Relaxed surfaces of Mg2InAsN4 (Pmn21)

Miller indices refer to the conventional cell with roughly a = 6.6 Å, b = 5.8 Å, c = 5.3 Å. A slab's termination, or an adsorbate's site, needn't be the most stable one. Unless it was free, the lattice is the bulk crystal's, which may come from another functional.

A (010) slab (4 As, 4 In, 8 Mg and 16 N atoms), relaxed in r2SCAN:
32
Lattice="5.3413 0 0 0 6.6052 0 0 0 23.9702" pbc="T T F"
N 4.737 1.471 7.229
N 4.737 5.134 7.229
Mg 2.75 1.618 7.378
Mg 2.75 4.987 7.378
N 1.805 0 8.034
As 5.333 0 8.052
In 5.332 3.303 8.154
N 2.169 3.303 8.354
N 4.844 0 9.831
In 2.673 0 10.031
As 2.709 3.303 10.111
N 4.491 3.303 10.172
Mg 5.328 1.635 10.997
N 2.066 1.855 10.977
N 2.066 4.75 10.977
Mg 5.328 4.97 10.997
N 4.737 1.447 12.993
Mg 2.657 1.668 12.973
Mg 2.657 4.937 12.973
N 4.737 5.158 12.993
N 1.82 0 13.798
As 0.038 0 13.86
In 0.003 3.303 13.939
N 2.173 3.303 14.139
N 4.84 0 15.616
In 2.661 0 15.816
As 2.662 3.303 15.918
N 4.476 3.303 15.937
Mg 0.079 1.684 16.592
Mg 0.079 4.921 16.592
N 2.067 1.832 16.741
N 2.067 4.773 16.741

A (110) slab (6 As, 6 In, 12 Mg and 24 N atoms), relaxed in r2SCAN:
48
Lattice="5.3413 0 0 0 8.7835 0 0 0 26.5661" pbc="T T F"
N 2.171 0.061 7.278
In 0.105 8.627 7.423
N 4.738 6.653 7.632
Mg 2.75 6.94 7.612
N 2.026 2.888 8.343
Mg 0.051 3.1 8.315
As 2.644 1.276 8.549
N 4.475 1.31 8.566
N 1.817 6.145 9.204
As 0.022 6.179 9.261
Mg 2.655 4.319 9.628
N 4.732 4.529 9.593
N 2.096 0.679 10.211
Mg 5.334 0.603 10.391
N 4.851 7.353 10.553
In 2.665 7.446 10.709
In 0.008 3.812 11.556
N 2.178 3.915 11.65
Mg 2.657 1.887 11.801
N 4.745 1.77 11.988
Mg 5.333 6.911 12.541
N 2.071 6.717 12.667
As 2.698 5.047 12.956
N 4.491 5.108 13.021
N 1.82 1.192 13.545
As 0.028 1.253 13.61
N 4.742 8.366 13.899
Mg 2.662 8.172 14.025
N 2.074 4.53 14.578
Mg 5.328 4.413 14.765
N 4.849 2.385 14.916
In 2.678 2.488 15.01
In 5.336 7.637 15.857
N 2.18 7.73 16.013
Mg 2.664 5.697 16.175
N 4.767 5.621 16.355
Mg 5.325 1.981 16.938
N 2.062 1.771 16.973
As 2.693 0.121 17.305
N 4.487 0.155 17.362
N 1.804 4.99 18.001
As 5.314 5.024 18.018
N 4.696 3.412 18.223
Mg 2.721 3.2 18.251
N 2.067 8.431 18.934
Mg 0.08 8.143 18.954
In 2.775 6.456 19.143
N 4.842 6.239 19.288

A (120) slab (8 As, 8 In, 16 Mg and 32 N atoms), relaxed in r2SCAN:
64
Lattice="5.3413 0 0 0 14.4234 0 0 0 25.8225" pbc="T T F"
N 4.727 13.795 7.263
Mg 2.75 14.093 7.32
N 2.159 1.572 7.593
In 0.096 1.301 7.682
N 4.746 11.135 8.481
As 0.005 12.799 8.639
N 1.816 12.831 8.583
Mg 2.757 11.084 8.673
As 2.637 2.353 9.161
N 4.467 2.379 9.199
N 2.013 3.95 9.437
Mg 0.039 4.17 9.464
N 4.746 7.797 9.936
Mg 2.751 7.981 10.023
In 0.002 9.846 10.074
N 2.179 9.927 10.24
N 4.859 13.579 10.242
In 2.669 13.649 10.434
N 2.088 1.283 10.574
Mg 5.327 1.141 10.717
Mg 2.646 4.914 11.098
N 4.718 5.153 11.103
As 0.008 6.836 11.317
N 1.804 6.776 11.28
As 2.713 10.629 11.855
N 4.499 10.663 11.909
Mg 5.329 12.535 11.996
N 2.076 12.308 12.059
Mg 2.652 1.937 12.464
N 4.742 1.766 12.603
In 0 3.874 12.727
N 2.169 3.913 12.889
N 4.84 7.485 12.934
In 2.671 7.524 13.095
N 2.072 9.633 13.22
Mg 5.323 9.462 13.359
Mg 2.658 13.287 13.826
N 4.746 13.513 13.763
N 1.828 0.736 13.913
As 0.043 0.769 13.967
As 2.678 4.562 14.505
N 4.474 4.622 14.543
N 2.047 6.246 14.72
Mg 5.316 6.485 14.725
Mg 2.656 10.257 15.105
N 4.759 10.116 15.249
In 5.34 12.173 15.388
N 4.849 1.472 15.583
N 2.188 12.243 15.58
In 2.673 1.552 15.749
Mg 0.08 3.418 15.799
N 2.075 3.601 15.887
Mg 2.71 7.229 16.359
N 4.683 7.448 16.385
N 1.796 9.02 16.623
As 5.307 9.045 16.661
Mg 0.086 0.315 17.15
As 2.676 13.023 17.184
N 4.487 12.99 17.239
N 2.075 0.264 17.341
In 2.766 10.098 18.141
N 4.83 9.827 18.23
Mg 0.079 11.729 18.502
N 2.056 12.027 18.56

A (230) slab (14 As, 14 In, 28 Mg and 56 N atoms), relaxed in r2SCAN:
112
Lattice="5.3413 0 0 0 22.9508 0 0 0 27.6671" pbc="T T F"
N 4.73 21.756 7.257
Mg 2.752 22.064 7.284
N 2.162 1.038 7.352
In 0.099 0.77 7.468
As 0.007 20.916 8.734
N 1.819 20.941 8.673
As 2.643 1.985 8.826
N 4.747 19.243 8.771
N 4.472 2.013 8.854
N 2.025 3.605 8.948
Mg 0.049 3.814 8.962
N 4.734 7.413 8.989
Mg 2.747 7.695 9.02
N 2.166 9.625 9.047
Mg 2.757 19.212 8.968
In 0.1 9.392 9.15
N 4.861 21.873 10.236
N 2.091 1.071 10.34
N 1.814 6.622 10.439
In 2.673 21.962 10.42
Mg 5.33 0.949 10.499
Mg 2.653 4.75 10.492
N 4.73 4.96 10.502
As 0.019 6.643 10.499
As 2.637 10.584 10.521
N 4.469 10.616 10.549
In 0.003 18.137 10.5
N 2.014 12.204 10.598
Mg 0.041 12.429 10.599
N 4.749 16.085 10.621
Mg 2.753 16.276 10.684
N 2.181 18.234 10.656
N 4.848 7.551 11.993
N 2.093 9.691 12.049
Mg 2.655 1.944 12.135
Mg 2.647 13.362 12.129
N 4.719 13.602 12.105
N 1.806 15.233 12.079
As 0.01 15.299 12.11
Mg 5.331 21.028 12.092
In 2.661 7.615 12.163
Mg 5.33 9.58 12.21
As 2.715 19.121 12.179
N 4.5 19.16 12.228
N 2.075 20.81 12.178
N 4.742 1.787 12.29
In 0.005 3.876 12.284
N 2.176 3.963 12.396
N 4.843 16.137 13.638
N 1.819 0.902 13.696
N 2.074 18.3 13.657
N 4.743 22.202 13.717
As 0.025 0.95 13.772
Mg 2.654 10.571 13.848
In 2.673 16.192 13.792
Mg 5.324 18.152 13.819
Mg 2.66 21.987 13.806
As 2.696 4.822 13.896
Mg 5.33 6.737 13.861
In 0.003 12.532 13.875
N 4.489 4.87 13.971
N 2.073 6.521 13.95
N 4.745 10.424 14.01
N 2.172 12.586 14.029
N 4.847 1.809 15.271
In 2.676 1.897 15.383
N 2.071 3.985 15.377
N 1.829 9.564 15.439
Mg 5.326 3.828 15.532
N 4.745 7.914 15.489
As 0.045 9.603 15.488
Mg 5.318 15.361 15.538
Mg 2.659 19.143 15.457
In 5.332 21.108 15.504
Mg 2.66 7.695 15.575
As 2.681 13.424 15.557
N 4.477 13.49 15.588
N 2.048 15.121 15.562
N 4.764 19.033 15.618
N 2.178 21.172 15.675
N 4.851 10.489 17.011
Mg 0.082 12.447 16.983
N 2.078 12.639 17.046
Mg 2.711 16.295 17.068
N 4.684 16.52 17.07
N 1.799 18.107 17.118
As 5.308 18.14 17.147
N 2.06 0.812 17.165
Mg 5.324 1.022 17.175
Mg 2.66 4.824 17.168
In 0.002 6.761 17.247
In 2.674 10.587 17.167
As 2.69 22.08 17.168
N 4.484 22.101 17.228
N 4.762 4.701 17.327
N 2.19 6.85 17.431
In 2.771 19.332 18.517
N 4.837 19.098 18.62
Mg 0.076 21.028 18.647
Mg 2.719 1.958 18.705
N 4.695 2.168 18.719
Mg 0.087 9.511 18.699
N 2.064 21.31 18.678
N 1.802 3.76 18.813
As 5.314 3.788 18.841
As 2.678 7.808 18.933
N 2.077 9.48 18.896
N 4.489 7.782 18.994
In 2.77 5.002 20.199
N 4.833 4.735 20.315
Mg 0.082 6.66 20.383
N 2.059 6.967 20.41
